Relaxed structures: P21/c Pb2O3(10-1) on P21/c SrBiO3(010)

1 cell of Pb2O3(10-1) on 1 of SrBiO3(010), with [010] along [100]; the film is strained by +4.9% and −0.1% in the plane and −1.3% along its normal. The learned potential PET-MAD placed the film on the substrate, for up to three pairs of terminations. DFT then relaxed up to 6 Å on each side of the interface, with the rest of the substrate held and the rest of the film rigid, and the same atoms of each slab alone.

The interface (16 Bi, 90 O, 28 Pb and 16 Sr atoms), relaxed in r2SCAN+rVV10:
150
Lattice="5.9366 0 0 0 8.4787 0 0 0 60.48" pbc="T T F"
O 2.017 0.178 7.641
O 2.196 4.132 7.567
O 5.594 2.022 8.226
Sr 3.011 6.359 8.238
Bi 0.302 4.194 8.315
Bi 0.252 0.072 8.622
Sr 3.162 2.161 8.613
O 0.532 6.455 8.681
O 4.297 8.163 9.469
O 4.075 4.813 9.858
O 1.095 3.921 10.332
O 0.988 0.391 10.503
O 3.486 2.247 11.205
Sr 5.824 6.309 11.181
Bi 2.954 0.021 11.528
Bi 2.941 4.277 11.483
Sr 0.01 2.209 11.825
O 2.315 6.28 11.789
O 4.687 4.677 12.67
O 4.83 7.989 12.804
O 1.862 3.75 13.255
O 1.718 0.437 13.39
Sr 3.046 6.366 14.25
O 5.32 2.019 14.305
Bi 0 0 14.56
Bi 0 4.239 14.56
O 0.617 6.46 14.815
Sr 2.891 2.113 14.87
O 4.218 8.042 15.73
O 4.075 4.729 15.865
O 1.107 0.489 16.316
O 1.25 3.802 16.45
Sr 5.859 6.352 17.31
O 3.585 2.22 17.365
Bi 2.968 0 17.62
Bi 2.968 4.239 17.62
Sr 0.078 2.127 17.93
O 2.352 6.259 17.876
O 4.687 4.677 18.791
O 4.83 7.989 18.925
O 1.862 3.75 19.376
O 1.718 0.437 19.51
O 5.32 2.019 20.425
Sr 3.046 6.366 20.371
Bi 0 0 20.681
Bi 0 4.239 20.681
O 0.617 6.46 20.936
Sr 2.891 2.113 20.991
O 4.218 8.042 21.851
O 4.075 4.729 21.985
O 1.107 0.489 22.436
O 1.25 3.802 22.57
Sr 5.859 6.352 23.431
O 3.585 2.22 23.486
Bi 2.968 0 23.741
Bi 2.968 4.239 23.741
O 2.352 6.259 23.996
Sr 0.078 2.127 24.051
O 4.687 4.677 24.911
O 4.83 7.989 25.046
O 1.862 3.75 25.497
O 1.718 0.437 25.631
O 5.307 2.023 26.534
Sr 3.044 6.383 26.501
Bi 5.934 0.013 26.797
Bi 0.006 4.238 26.78
O 0.595 6.458 26.997
Sr 2.877 2.066 27.116
O 4.146 8.102 27.963
O 4.158 4.802 28.154
O 1.17 0.483 28.448
O 1.347 3.89 28.673
O 3.599 2.239 29.547
Sr 0.069 6.316 29.475
Bi 3.062 4.253 29.881
Sr 0.129 2.095 30.033
Bi 3.165 8.454 29.951
O 2.462 6.226 30.237
O 5.145 8.213 30.714
O 4.909 4.616 30.947
O 1.811 3.6 31.64
O 1.926 0.674 32.186
O 4.911 2.123 32.323
Pb 5.745 0.004 32.889
Pb 5.764 4.029 32.862
Pb 2.852 2.32 33.138
Pb 2.837 6.241 33.155
O 0.63 5.826 33.597
O 3.765 4.22 33.836
O 0.998 2.871 34.345
O 3.861 1.426 34.912
O 0.836 8.45 35.327
O 3.577 6.83 35.411
Pb 5.764 6.333 35.942
Pb 5.844 1.824 35.995
Pb 2.804 0.106 36.325
Pb 2.831 4.028 36.356
O 5.071 3.601 36.818
O 1.877 1.955 37.04
O 4.726 0.561 37.445
O 1.757 7.614 38.023
O 4.845 6.218 38.428
O 2.091 4.571 38.65
Pb 5.804 4.111 39.109
Pb 5.764 8.062 39.152
Pb 2.825 1.83 39.53
Pb 2.861 6.351 39.48
O 0.602 1.36 39.989
O 3.78 8.193 40.204
O 0.928 6.794 40.607
O 3.898 5.377 41.189
O 0.812 3.98 41.595
O 3.567 2.335 41.814
Pb 5.79 1.869 42.273
Pb 5.829 5.823 42.318
Pb 2.796 4.114 42.647
Pb 2.834 8.064 42.693
O 5.058 7.602 43.154
O 1.877 5.958 43.372
O 4.726 4.564 43.776
O 1.757 3.138 44.355
O 4.845 1.742 44.759
O 2.091 0.095 44.981
Pb 5.804 8.114 45.44
Pb 5.765 3.586 45.483
Pb 2.86 1.875 45.811
Pb 2.825 5.833 45.862
O 0.602 5.363 46.32
O 3.78 3.717 46.535
O 0.928 2.318 46.938
O 3.898 0.901 47.521
O 0.812 7.982 47.926
O 3.542 6.287 48.081
Pb 5.787 5.88 48.597
Pb 5.847 1.311 48.694
Pb 2.803 8.061 48.922
Pb 2.92 3.534 49.074
O 5.121 3.039 49.651
O 1.957 1.409 49.775
O 4.71 8.397 50.017
O 1.561 7.024 50.439
O 4.562 5.589 51.023
O 2.024 3.909 51.36
Pb 5.564 7.483 51.844
Pb 5.716 3.736 51.927
Pb 2.586 5.894 51.922
Pb 2.54 1.272 52.105
O 0.457 0.8 52.464
O 3.557 7.623 52.704
O 0.686 5.913 52.901

The strained slab of P21/c Pb2O3(10-1) alone (42 O and 28 Pb atoms), relaxed in r2SCAN+rVV10:
70
Lattice="5.9366 0 0 0 8.4787 0 0 0 34.56" pbc="T T F"
O 1.992 4.031 6.879
O 5.071 2.344 7.062
O 2.218 0.691 7.327
Pb 0.139 0.224 7.667
Pb 2.89 6.202 7.833
Pb 3.065 2.475 7.936
Pb 0.095 4.061 7.864
O 0.678 6.032 8.426
O 4.05 4.371 8.747
O 1.094 2.908 9.332
O 3.911 1.55 9.752
O 0.718 0.062 9.998
O 3.508 6.92 10.113
Pb 5.696 6.415 10.695
Pb 5.809 1.888 10.859
Pb 2.764 0.158 11.061
Pb 2.819 4.07 11.181
O 5.052 3.655 11.691
O 1.868 1.964 11.838
O 4.717 0.57 12.242
O 1.748 7.623 12.82
O 4.837 6.227 13.225
O 2.082 4.58 13.447
Pb 5.795 4.12 13.906
Pb 5.756 8.071 13.949
Pb 2.816 1.839 14.327
Pb 2.852 6.36 14.277
O 0.593 1.369 14.786
O 3.771 8.202 15.001
O 0.919 6.803 15.404
O 3.889 5.386 15.986
O 0.803 3.989 16.392
O 3.558 2.344 16.612
Pb 5.781 1.878 17.07
Pb 5.82 5.832 17.115
Pb 2.787 4.123 17.444
Pb 2.825 8.073 17.49
O 5.049 7.611 17.951
O 1.868 5.967 18.169
O 4.717 4.573 18.574
O 1.748 3.147 19.152
O 4.837 1.751 19.557
O 2.082 0.104 19.778
Pb 5.795 8.123 20.237
Pb 5.756 3.595 20.28
Pb 2.852 1.884 20.608
Pb 2.816 5.842 20.659
O 0.593 5.372 21.117
O 3.771 3.726 21.332
O 0.919 2.327 21.735
O 3.889 0.91 22.318
O 0.803 7.991 22.723
O 3.533 6.296 22.878
Pb 5.779 5.889 23.394
Pb 5.838 1.32 23.492
Pb 2.794 8.07 23.719
Pb 2.911 3.543 23.872
O 5.112 3.048 24.448
O 1.948 1.418 24.572
O 4.701 8.405 24.814
O 1.552 7.032 25.236
O 4.554 5.598 25.821
O 2.015 3.918 26.157
Pb 5.555 7.492 26.642
Pb 5.707 3.744 26.724
Pb 2.577 5.903 26.719
Pb 2.531 1.281 26.902
O 0.448 0.809 27.261
O 3.548 7.632 27.502
O 0.677 5.922 27.698

The interface (16 Bi, 90 O, 28 Pb and 16 Sr atoms), relaxed in r2SCAN+rVV10:
150
Lattice="5.9366 0 0 0 8.4787 0 0 0 60.48" pbc="T T F"
O 4.599 4.269 7.426
O 1.898 3.98 7.715
Sr 3.134 6.045 8.213
Bi 0.159 0.109 8.66
Bi 0.197 4.249 8.706
Sr 3.337 2.408 8.762
O 0.584 6.333 8.905
O 4.066 8.331 8.963
O 5.718 2.246 9.234
O 4.115 4.814 10.071
O 0.832 0.131 10.666
O 1.094 4.112 10.692
O 3.363 2.263 11.367
Sr 5.891 6.328 11.425
Bi 2.847 0.009 11.692
Bi 2.949 4.298 11.722
Sr 5.91 2.176 11.868
O 2.368 6.308 12.05
O 4.687 4.677 12.861
O 4.83 7.989 12.995
O 1.862 3.75 13.446
O 1.718 0.437 13.58
Sr 3.046 6.366 14.441
O 5.32 2.019 14.495
Bi 0 0 14.751
Bi 0 4.239 14.751
O 0.617 6.46 15.006
Sr 2.891 2.113 15.061
O 4.218 8.042 15.921
O 4.075 4.729 16.055
O 1.107 0.489 16.506
O 1.25 3.802 16.64
Sr 5.859 6.352 17.501
O 3.585 2.22 17.556
Bi 2.968 0 17.811
Bi 2.968 4.239 17.811
Sr 0.078 2.127 18.121
O 2.352 6.259 18.066
O 4.687 4.677 18.981
O 4.83 7.989 19.115
O 1.862 3.75 19.567
O 1.718 0.437 19.701
O 5.32 2.019 20.616
Sr 3.046 6.366 20.561
Bi 0 0 20.871
Bi 0 4.239 20.871
O 0.617 6.46 21.126
Sr 2.891 2.113 21.181
O 4.218 8.042 22.042
O 4.075 4.729 22.176
O 1.107 0.489 22.627
O 1.25 3.802 22.761
Sr 5.859 6.352 23.621
O 3.585 2.22 23.676
Bi 2.968 0 23.931
Bi 2.968 4.239 23.931
Sr 0.078 2.127 24.242
O 2.352 6.259 24.187
O 4.687 4.677 25.102
O 4.83 7.989 25.236
O 1.862 3.75 25.687
O 1.718 0.437 25.821
Sr 3.018 6.342 26.691
O 5.399 1.991 26.807
Bi 0.008 8.456 26.984
Sr 2.947 2.112 27.142
Bi 5.904 4.284 27.067
O 0.565 6.465 27.284
O 4.155 8.058 28.145
O 4.068 4.699 28.221
O 1.223 0.441 28.704
O 1.084 4.063 29.1
O 3.441 2.109 29.501
Sr 5.856 6.415 29.907
Bi 2.992 0.099 29.964
Bi 2.935 4.255 30.1
Sr 0.007 2.042 30.199
O 2.381 6.609 30.237
O 4.742 8.333 30.992
O 1.788 0.801 31.55
O 1.571 3.761 32.025
O 4.555 2.685 32.067
O 5.029 5.736 32.404
Pb 2.71 2.158 33.054
Pb 2.996 6.487 33.053
Pb 5.789 0.012 33.311
Pb 5.722 3.956 33.336
O 3.516 0.321 33.886
O 0.76 2.08 34.115
O 3.733 3.482 34.514
O 0.807 4.913 35.018
O 3.656 6.307 35.392
O 0.521 7.929 35.662
Pb 2.725 4.45 36.163
Pb 2.712 8.438 36.166
Pb 5.682 2.209 36.518
Pb 5.643 6.173 36.473
O 1.933 2.689 37.032
O 4.721 4.332 37.2
O 1.633 5.726 37.605
O 4.6 7.152 38.183
O 1.752 0.069 38.588
O 4.935 1.716 38.809
Pb 2.711 2.176 39.268
Pb 2.672 6.704 39.311
Pb 5.704 8.415 39.639
Pb 5.668 4.457 39.69
O 3.445 4.927 40.148
O 0.687 6.573 40.364
O 3.772 7.972 40.766
O 0.805 0.91 41.349
O 3.656 2.308 41.754
O 0.474 3.952 41.974
Pb 2.697 4.418 42.433
Pb 2.736 0.464 42.477
Pb 5.639 2.173 42.807
Pb 5.677 6.702 42.852
O 1.965 7.164 43.314
O 4.721 0.33 43.531
O 1.633 1.723 43.936
O 4.6 3.149 44.514
O 1.752 4.545 44.919
O 4.935 6.192 45.141
Pb 2.672 2.701 45.643
Pb 2.711 6.652 45.6
Pb 5.668 0.454 46.021
Pb 5.704 4.412 45.971
O 3.445 0.924 46.48
O 0.687 2.57 46.695
O 3.772 3.969 47.098
O 0.805 5.386 47.68
O 3.656 6.784 48.086
O 0.449 0 48.24
Pb 2.694 0.407 48.757
Pb 2.754 4.976 48.854
Pb 5.646 6.705 49.081
Pb 5.763 2.753 49.234
O 2.028 3.248 49.811
O 4.8 4.878 49.935
O 1.617 6.369 50.177
O 4.404 7.742 50.598
O 1.47 0.698 51.183
O 4.868 2.378 51.519
Pb 2.471 7.283 52.004
Pb 5.43 0.393 52.081
Pb 2.623 2.552 52.087
Pb 5.384 5.015 52.264
O 3.3 5.487 52.623
O 0.464 7.143 52.864
O 3.53 0.374 53.061
